Relaxed structures from a DFT study of the aqueous equilibrium [Ga(C3H4N2)(H2O)5]³⁺ ⇌ [Ga(C3H4N2)(OH)(H2O)4]²⁺ + H⁺; ligand, in any protonation state: imidazole

They can include metastable forms and fragments. Learned potentials proposed many of the starting structures.

A dissolved species (3 C, 1 Ga, 14 H, 2 N and 5 O atoms, charge +3, singlet), relaxed in B3LYP-D4 in a continuum of water:
25
pbc="F F F"
Ga -0.591 -0.55 -0.108
C 2.38 2.356 -0.002
C 1.316 1.737 -0.597
N 0.909 0.693 0.222
C 1.714 0.684 1.289
N 2.606 1.675 1.175
H 2.986 3.204 -0.307
H 0.818 1.956 -1.536
H 1.663 -0.01 2.122
O -0.987 0.218 -1.933
O -1.933 0.699 0.743
O 0.617 -1.937 -0.937
O -0.348 -1.474 1.665
O -2.109 -1.862 -0.435
H -2.779 -1.607 -1.094
H 0.196 -2.63 -1.477
H -1.767 1.657 0.675
H -1.042 -1.335 2.333
H -1.826 0.702 -2.033
H 3.335 1.883 1.858
H 1.384 -1.613 -1.442
H -0.162 -2.429 1.641
H -0.919 -0.389 -2.691
H -2.591 -2.185 0.348
H -2.87 0.558 0.52

A dissolved species (3 C, 1 Ga, 14 H, 2 N and 5 O atoms, charge +3, singlet), relaxed in B3LYP-D4 in a continuum of water:
25
pbc="F F F"
Ga -0.522 -0.62 0.016
C 2.225 2.472 0.429
C 1.635 1.314 0.855
N 0.664 0.957 -0.07
C 0.671 1.882 -1.034
N 1.601 2.802 -0.755
H 3.019 3.079 0.855
H 1.83 0.718 1.74
H 0.028 1.898 -1.91
O -1.571 -0.042 -1.605
O 0.383 -1.366 1.656
O 0.67 -1.716 -1.195
O -1.874 0.33 1.172
O -1.78 -2.215 0.109
H 1.809 3.616 -1.334
H -1.513 -0.61 -2.394
H -2.513 0.166 -1.471
H 0.927 -2.165 1.535
H -0.176 -1.519 2.439
H 0.579 -2.684 -1.142
H 1.624 -1.521 -1.189
H -2.533 -0.225 1.626
H -1.545 0.972 1.827
H -1.452 -3.011 0.564
H -2.186 -2.514 -0.724

A dissolved species with 12 outer waters (3 C, 1 Ga, 38 H, 2 N and 17 O atoms, charge +3, singlet), relaxed in B3LYP-D4 in a continuum of water:
61
pbc="F F F"
Ga 0.456 -0.333 -0.115
C 4.22 1.391 -0.735
C 3.128 0.677 -1.153
N 2.235 0.594 -0.101
C 2.777 1.244 0.928
N 3.974 1.736 0.577
H 5.134 1.679 -1.247
H 2.922 0.224 -2.118
H 2.329 1.365 1.911
O 0.039 0.476 -1.917
O -0.341 1.172 0.909
O 1.303 -1.934 -1.058
O 0.836 -1.235 1.661
O -1.298 -1.305 -0.261
H -2.127 -0.76 -0.333
H 1.168 -2.776 -0.553
H -0.362 2.078 0.486
H 0.071 -1.197 2.306
H -0.78 1.041 -1.974
H 4.606 2.282 1.194
H 0.947 -2.056 -1.977
H 1.026 -2.198 1.547
H -0.008 -0.211 -2.633
H -1.483 -2.068 0.361
H -1.217 1.039 1.365
O -2.071 2.117 -1.879
H -1.623 2.803 -1.323
H -2.355 2.559 -2.693
O -1.706 -3.314 1.428
H -1.701 -2.772 2.247
H -2.568 -3.796 1.396
O 0.873 -3.815 0.801
H 1.304 -4.647 1.046
H -0.085 -3.892 1.033
O -0.549 3.578 -0.187
H -0.911 4.244 0.455
H 0.251 3.97 -0.569
O 5.755 3.224 2.184
H 5.366 4.01 2.6
H 6.13 2.719 2.924
O 0.256 -1.665 -3.512
H -0.512 -2.173 -3.813
H 0.88 -1.607 -4.282
O -1.57 5.36 1.577
H -2.532 5.454 1.496
H -1.427 5.096 2.5
O -1.31 -1.277 3.248
H -1.232 -1.203 4.211
H -1.897 -0.54 2.955
O 2.06 -1.405 -5.513
H 1.697 -1.026 -6.33
H 2.466 -2.241 -5.792
O -2.707 0.762 2.083
H -3.206 0.609 1.244
H -3.13 1.511 2.529
O -3.464 0.274 -0.458
H -4.282 -0.036 -0.874
H -3.107 1 -1.029
O -4.104 -4.638 1.314
H -4.521 -4.575 0.44
H -4.023 -5.592 1.474

A dissolved species (3 C, 1 Ga, 13 H, 2 N and 5 O atoms, charge +2, singlet), relaxed in B3LYP-D4 in a continuum of water:
24
pbc="F F F"
Ga 0.304 0.737 -0.711
C -1.217 -1.459 2.499
C -0.965 -0.282 1.848
N -0.327 -0.575 0.652
C -0.198 -1.901 0.584
N -0.726 -2.455 1.683
H -1.693 -1.672 3.452
H -1.191 0.737 2.144
H 0.262 -2.459 -0.227
O 1.277 1.729 0.843
O -0.59 -0.419 -2.196
O 0.787 2.046 -1.936
O 2 -0.45 -1.011
O -1.412 1.848 -0.362
H -0.756 -3.456 1.875
H 1.745 1.197 1.509
H 1.905 2.407 0.539
H -0.697 0.079 -3.025
H -1.454 -0.825 -2.009
H 1.696 1.921 -2.243
H 2.812 -0.091 -0.614
H 2.212 -0.621 -1.945
H -2.266 1.381 -0.356
H -1.507 2.582 -0.993

A dissolved species (3 C, 1 Ga, 11 H, 2 N and 4 O atoms, charge +2, singlet), relaxed in B3LYP-D4 in a continuum of water:
21
pbc="F F F"
Ga 1.016 -0.355 0.423
C -1.7 1.701 -1.887
C -0.462 1.169 -1.657
N -0.482 0.564 -0.408
C -1.706 0.725 0.102
N -2.456 1.406 -0.772
H -2.103 2.254 -2.731
H 0.43 1.174 -2.277
H -2.051 0.364 1.068
O 1.092 -1.652 -1.191
O 2.77 0.101 0.334
O 0.842 0.766 2.138
O 0.329 -1.879 1.475
H 1.573 0.671 2.774
H 1.821 -2.297 -1.195
H 0.453 -1.859 2.441
H 3.218 -0.29 -0.431
H -3.433 1.662 -0.627
H 0.019 0.705 2.654
H 0.283 -2.151 -1.4
H 0.547 -2.778 1.168

A dissolved species (3 C, 1 Ga, 13 H, 2 N and 5 O atoms, charge +2, singlet), relaxed in B3LYP-D4 in a continuum of water:
24
pbc="F F F"
Ga 0.844 0.654 -0.111
C -2.138 -2.104 0.881
C -0.965 -1.446 1.134
N -0.71 -0.586 0.077
C -1.71 -0.722 -0.795
N -2.582 -1.628 -0.334
H -2.684 -2.854 1.446
H -0.294 -1.528 1.984
H -1.817 -0.189 -1.736
O 0.76 0.363 -2.175
O 2.104 -1.005 -0.01
O 0.857 0.879 1.951
O 2.293 1.814 -0.167
O -0.497 2.22 -0.383
H -3.436 -1.914 -0.813
H 1.413 -0.276 -2.509
H 0.877 1.17 -2.705
H 1.826 -1.81 0.461
H 2.996 -0.793 0.314
H 0.026 1.144 2.382
H 1.529 1.52 2.24
H 2.733 1.793 -1.028
H -1.332 2.207 0.116
H -0.093 3.09 -0.219

A dissolved species (3 C, 1 Ga, 13 H, 2 N and 5 O atoms, charge +2, singlet), relaxed in B3LYP-D4 in a continuum of water:
24
pbc="F F F"
Ga 0.207 -0.586 0.582
C -0.197 2.755 -1.91
C -0.457 2.08 -0.748
N 0.166 0.844 -0.813
C 0.79 0.774 -1.989
N 0.587 1.912 -2.669
H -0.494 3.74 -2.258
H -1.035 2.386 0.118
H 1.376 -0.065 -2.354
O -0.265 -2.079 -0.774
O -1.839 -0.33 0.779
O 2.036 -0.904 0.507
O 0.311 0.793 2.109
O -0.174 -1.998 2.093
H 2.296 -1.648 1.069
H -2.28 -1.017 1.307
H -1.099 -2.563 -0.64
H 1.132 0.744 2.627
H -0.017 -2.922 1.83
H -2.354 -0.239 -0.042
H 0.345 -1.86 2.905
H 0.958 2.113 -3.597
H -0.421 0.82 2.749
H 0.43 -2.751 -0.881

A dissolved species with 12 outer waters (3 C, 1 Ga, 37 H, 2 N and 17 O atoms, charge +2, singlet), relaxed in B3LYP-D4 in a continuum of water:
60
pbc="F F F"
Ga 0.509 0.457 0.054
C -1.826 -2.471 1.974
C -0.704 -1.691 1.872
N -0.83 -0.891 0.751
C -2.004 -1.183 0.193
N -2.627 -2.132 0.906
H -2.12 -3.222 2.702
H 0.173 -1.651 2.509
H -2.41 -0.729 -0.706
O 0.017 -0.071 -1.865
O 1.935 -0.962 0.029
O 0.95 0.876 2.011
O 1.751 1.804 -0.526
O -1.03 1.794 -0.05
H -3.565 -2.52 0.692
H 0.777 -0.474 -2.367
H -0.291 0.699 -2.419
H 1.743 -1.937 0.158
H 2.846 -0.74 0.345
H 0.223 1.113 2.66
H 1.706 1.493 2.13
H 2.388 1.442 -1.171
H -1.722 1.882 0.663
H -0.793 2.682 -0.398
O -2.911 1.953 1.828
H -3.317 2.83 1.907
H -3.664 1.315 1.709
O -0.699 2.031 -3.382
H -1.659 2.123 -3.482
H -0.426 2.781 -2.804
O 1.441 -3.549 0.156
H 0.504 -3.691 0.362
H 1.533 -3.726 -0.816
O -1.025 1.341 3.697
H -1.775 1.589 3.101
H -0.905 2.099 4.289
O 3.254 2.264 1.568
H 3.561 3.171 1.711
H 2.744 2.255 0.701
O -5.201 -3.169 0.366
H -5.907 -2.623 0.748
H -5.426 -3.232 -0.576
O 1.914 -3.786 -2.51
H 2.005 -2.842 -2.786
H 1.192 -4.138 -3.052
O 2.12 -1.112 -3.187
H 2.859 -0.565 -2.815
H 2.116 -0.938 -4.14
O 0.242 3.736 -1.446
H 0.546 4.646 -1.315
H 0.971 3.121 -1.131
O 4.392 -0.045 0.655
H 5.079 -0.496 1.167
H 4.191 0.801 1.123
O -4.952 0.18 1.557
H -4.949 -0.275 0.7
H -5.817 0.618 1.599
O 3.928 0.534 -2.015
H 4.659 0.943 -2.501
H 4.289 0.287 -1.134

A dissolved species (3 C, 1 Ga, 14 H, 2 N and 5 O atoms, charge +3, singlet), relaxed in B3LYP-D4 in a continuum of water:
25
pbc="F F F"
Ga 0.64 -0.47 0.153
C -2.011 2.484 -1.077
C -0.751 1.967 -0.951
N -0.849 0.742 -0.307
C -2.143 0.526 -0.05
N -2.86 1.561 -0.504
H -2.372 3.41 -1.516
H 0.204 2.374 -1.266
H -2.56 -0.346 0.445
O 2.043 0.904 -0.296
O -0.594 -1.991 0.64
O 0.692 0.165 2.07
O 0.797 -1.158 -1.736
O 2.185 -1.723 0.581
H -3.874 1.644 -0.432
H 2.572 1.256 0.441
H 2.663 0.687 -1.015
H -0.518 -2.798 0.1
H -0.595 -2.273 1.573
H -0.15 0.435 2.479
H 1.15 -0.401 2.717
H 1.319 -1.971 -1.861
H -0.024 -1.267 -2.248
H 2.009 -2.443 1.212
H 3.028 -1.314 0.847

A dissolved species (3 C, 1 Ga, 14 H, 2 N and 5 O atoms, charge +3, singlet), relaxed in B3LYP-D4 in a continuum of water:
25
pbc="F F F"
Ga -0.039 0.616 0.531
C -0.691 -0.999 -1.934
C -0.394 -2.208 -2.5
N 0.479 -2.83 -1.633
C 0.701 -2.029 -0.583
N 0 -0.901 -0.734
H -1.34 -0.205 -2.288
H -0.719 -2.672 -3.427
H 1.35 -2.272 0.253
O -0.102 2.157 1.854
O -1.425 1.622 -0.531
O -1.484 -0.231 1.653
O 1.333 -0.227 1.748
O 1.403 1.603 -0.483
H 0.894 -3.752 -1.76
H 0.684 2.287 2.415
H -0.346 3.031 1.503
H -2.246 1.864 -0.066
H -1.127 2.414 -1.012
H -1.99 0.36 2.24
H -2.131 -0.796 1.193
H 1.046 -0.453 2.651
H 2.19 0.229 1.827
H 2.098 1.062 -0.899
H 1.854 2.331 -0.019

A dissolved species (3 C, 1 Ga, 14 H, 2 N and 5 O atoms, charge +3, singlet), relaxed in B3LYP-D4 in a continuum of water:
25
pbc="F F F"
Ga 0.339 0.671 -0.316
C 0.019 -2.092 0.853
C -0.946 -2.89 1.402
N -2.104 -2.141 1.4
C -1.85 -0.939 0.87
N -0.561 -0.874 0.525
H 1.069 -2.293 0.671
H -0.913 -3.905 1.788
H -2.586 -0.15 0.746
O 1.253 2.281 -1.15
O 0.771 1.524 1.46
O -1.356 1.757 -0.373
O 2.135 -0.248 -0.349
O -0.067 0.004 -2.183
H -3.014 -2.446 1.744
H 2.079 2.118 -1.64
H 0.707 2.867 -1.704
H 0.933 0.933 2.217
H 1.475 2.196 1.47
H -1.735 1.929 -1.254
H -1.36 2.604 0.108
H 2.498 -0.472 -1.224
H 2.855 0.165 0.161
H -0.118 -0.96 -2.313
H 0.475 0.359 -2.91

A dissolved species (3 C, 1 Ga, 14 H, 2 N and 5 O atoms, charge +3, singlet), relaxed in B3LYP-D4 in a continuum of water:
25
pbc="F F F"
Ga 0.064 0.786 -0.205
C -0.419 -3.294 0.412
C -0.327 -2.196 -0.397
N -0.131 -1.081 0.406
C -0.105 -1.502 1.674
N -0.276 -2.829 1.702
H -0.572 -4.347 0.189
H -0.388 -2.119 -1.478
H 0.032 -0.878 2.553
O -0.147 0.302 -2.151
O 0.268 1.49 1.671
O 2.074 0.623 -0.348
O -1.915 1.141 -0.066
O 0.233 2.718 -0.81
H -0.295 -3.397 2.549
H 0.63 0.423 -2.726
H -0.909 0.686 -2.619
H -0.395 2.137 1.97
H 1.142 1.837 1.925
H 2.432 -0.254 -0.574
H 2.527 1.269 -0.918
H -2.517 0.391 -0.218
H -2.272 1.898 -0.565
H 0.75 3.32 -0.245
H 0.517 2.876 -1.728

A dissolved species with 12 outer waters (3 C, 1 Ga, 38 H, 2 N and 17 O atoms, charge +3, singlet), relaxed in B3LYP-D4 in a continuum of water:
61
pbc="F F F"
Ga -0.436 -0.021 0.186
C -3.755 2.374 -0.712
C -2.416 2.185 -0.494
N -2.203 0.846 -0.225
C -3.384 0.236 -0.28
N -4.338 1.133 -0.573
H -4.333 3.263 -0.95
H -1.602 2.903 -0.51
H -3.566 -0.823 -0.116
O 0.547 1.243 -0.995
O -1.321 -1.315 1.449
O -0.128 1.236 1.706
O -0.716 -1.303 -1.355
O 1.321 -0.991 0.522
H -5.329 0.922 -0.674
H 1.246 1.834 -0.599
H 0.888 0.901 -1.869
H -1.64 -2.162 1.034
H -0.792 -1.533 2.266
H -0.95 1.399 2.269
H 0.6 0.99 2.337
H 0.128 -1.733 -1.678
H -1.099 -0.848 -2.165
H 1.299 -1.641 1.243
H 2.137 -0.427 0.683
O 1.321 0.264 -3.347
H 1.562 -0.669 -3.131
H 2.075 0.648 -3.82
O 1.515 -2.294 -2.419
H 1.398 -3.062 -3.036
H 2.217 -2.542 -1.799
O -1.443 0.03 -3.518
H -1.777 -0.499 -4.258
H -0.503 0.216 -3.733
O 3.385 0.531 1.112
H 4.29 0.282 0.868
H 3.201 1.412 0.694
O 1.854 0.46 3.363
H 2.111 1.027 4.106
H 2.599 0.484 2.717
O 3.794 3.828 -2.152
H 4.617 4.293 -1.935
H 3.273 4.476 -2.653
O -2.211 -3.319 -0.076
H -1.753 -2.815 -0.78
H -1.759 -4.177 -0.041
O -2.286 1.57 3.152
H -2.24 0.857 3.841
H -2.309 2.404 3.645
O 0.14 -1.648 3.648
H 0.552 -2.492 3.885
H 0.865 -0.979 3.605
O 2.48 2.799 -0.025
H 2.208 3.508 0.578
H 2.967 3.236 -0.772
O -2.008 -0.458 4.95
H -2.758 -1.071 4.948
H -1.259 -0.967 4.562
O 1.07 -4.314 -4.174
H 0.825 -5.158 -3.761
H 1.827 -4.532 -4.741

A dissolved species (3 C, 1 Ga, 13 H, 2 N and 5 O atoms, charge +2, singlet), relaxed in B3LYP-D4 in a continuum of water:
24
pbc="F F F"
Ga -0.815 0.694 0.026
C 2.583 -1.546 -0.898
C 1.756 -0.47 -1.069
N 0.689 -0.597 -0.191
C 0.872 -1.726 0.495
N 2.004 -2.316 0.087
H 3.515 -1.826 -1.38
H 1.846 0.375 -1.745
H 0.215 -2.12 1.266
O -2.18 1.952 0.1
O -0.794 0.288 2.069
O 0.641 2.182 0.246
O -0.787 0.994 -2.025
O -2.193 -0.852 -0.228
H -1.49 1.601 -2.313
H -1.552 0.648 2.561
H -2.309 2.292 0.997
H -2.097 -1.656 0.31
H 1.413 1.997 0.808
H 0.273 3.027 0.556
H -0.859 0.207 -2.593
H 2.37 -3.194 0.455
H -3.103 -0.539 -0.081
H 0.002 0.584 2.545

A dissolved species (3 C, 1 Ga, 11 H, 2 N and 4 O atoms, charge +2, singlet), relaxed in B3LYP-D4 in a continuum of water:
21
pbc="F F F"
Ga -0.556 0.789 -0.638
C 1.161 -0.916 2.689
C 0.456 0.074 2.063
N 0.336 -0.269 0.724
C 0.955 -1.438 0.545
N 1.459 -1.846 1.716
H 1.473 -1.039 3.723
H 0.031 0.992 2.46
H 1.043 -1.979 -0.394
O -2.313 -0.27 -0.368
O -1.322 2.419 -0.419
O -0.378 -0.146 -2.367
O 1.213 1.737 -1.102
H -3.07 -0.003 -0.919
H 0.145 0.289 -3.065
H -2.258 2.365 -0.175
H 1.952 1.195 -1.428
H 1.981 -2.711 1.856
H -2.265 -1.241 -0.419
H 1.142 2.501 -1.701
H -1.183 -0.505 -2.782

A dissolved species (3 C, 1 Ga, 13 H, 2 N and 5 O atoms, charge +2, singlet), relaxed in B3LYP-D4 in a continuum of water:
24
pbc="F F F"
Ga 0.329 0.811 -0.629
C -1.106 -0.407 1.741
C -1.267 -1.609 2.376
N -0.505 -2.514 1.669
C 0.09 -1.884 0.648
N -0.253 -0.595 0.663
H -1.534 0.563 1.974
H -1.846 -1.894 3.25
H 0.75 -2.363 -0.07
O 0.217 -0.619 -2.143
O 0.846 2.21 -1.734
O 0.467 2.125 0.968
O 2.324 0.27 -0.326
O -1.694 1.293 -0.847
H -0.404 -3.507 1.881
H -0.655 -1.025 -2.287
H 0.519 -0.31 -3.015
H 0.618 2.046 -2.66
H 1.01 1.841 1.724
H 0.804 3 0.706
H 2.91 0.773 -0.917
H 2.571 -0.665 -0.44
H -1.863 1.899 -1.589
H -2.327 0.56 -0.943

A dissolved species (3 C, 1 Ga, 13 H, 2 N and 5 O atoms, charge +2, singlet), relaxed in B3LYP-D4 in a continuum of water:
24
pbc="F F F"
Ga 0.7 -0.374 -0.304
C -2.361 2.212 0.912
C -1.148 1.607 1.103
N -0.911 0.76 0.034
C -1.957 0.85 -0.786
N -2.846 1.719 -0.28
H -2.912 2.936 1.506
H -0.437 1.718 1.916
H -2.087 0.312 -1.722
O 0.958 0.143 -2.07
O 1.969 1.03 0.503
O 2.351 -1.68 -0.246
O 0.55 -1.039 1.653
O -0.44 -2.036 -0.796
H -3.733 1.968 -0.717
H 1.671 -0.358 -2.49
H 2.603 1.403 -0.134
H 2.48 0.781 1.292
H 2.258 -2.461 -0.819
H 3.198 -1.269 -0.49
H -0.342 -1.234 1.99
H 1.097 -1.818 1.853
H -0.371 -2.81 -0.21
H -0.291 -2.36 -1.701

A dissolved species with 12 outer waters (3 C, 1 Ga, 37 H, 2 N and 17 O atoms, charge +2, singlet), relaxed in B3LYP-D4 in a continuum of water:
60
pbc="F F F"
Ga -0.411 0.083 0.114
C -1.326 -1 2.834
C -1.268 -2.145 3.585
N -0.571 -3.063 2.832
C -0.23 -2.487 1.67
N -0.675 -1.231 1.636
H -1.784 -0.043 3.062
H -1.652 -2.379 4.574
H 0.328 -2.983 0.881
O -0.502 -1.491 -1.138
O -0.234 1.361 -1.311
O -0.3 1.553 1.555
O 1.609 -0.141 0.28
O -2.437 0.377 -0.001
H -0.343 -4.037 3.109
H -1.354 -2.004 -1.234
H 0.008 -1.479 -1.988
H -1.039 1.333 -1.849
H 0.478 1.43 2.157
H -0.236 2.453 1.14
H 2.158 0.628 -0.07
H 1.99 -0.965 -0.144
H -2.72 1.306 0.223
H -3.038 -0.265 0.451
O -2.752 -2.885 -1.156
H -3.322 -2.758 -1.931
H -3.254 -2.5 -0.402
O -0.301 3.701 -0.058
H 0.602 4.082 -0.007
H -0.223 2.918 -0.674
O 0.027 -5.7 3.651
H 0.974 -5.911 3.621
H -0.391 -6.389 3.11
O 3.129 1.776 -0.707
H 2.796 1.693 -1.631
H 2.888 2.685 -0.422
O 1.844 0.714 2.969
H 2.034 0.225 2.142
H 2.613 1.289 3.104
O 1.233 -1.434 -3.186
H 1.115 -1.798 -4.076
H 1.476 -0.474 -3.293
O -3.962 -1.626 1.019
H -4.928 -1.553 1.074
H -3.673 -1.925 1.898
O 1.775 1.185 -3.021
H 0.981 1.3 -2.419
H 1.654 1.81 -3.771
O 2.61 -2.272 -0.961
H 3.572 -2.215 -1.064
H 2.24 -2.088 -1.856
O -3.002 2.955 0.525
H -2.156 3.414 0.347
H -3.641 3.358 -0.082
O 2.407 4.386 0.119
H 2.77 5.089 -0.444
H 2.707 4.607 1.016
O 1.531 2.93 -5.175
H 1.422 3.854 -4.9
H 0.753 2.749 -5.726
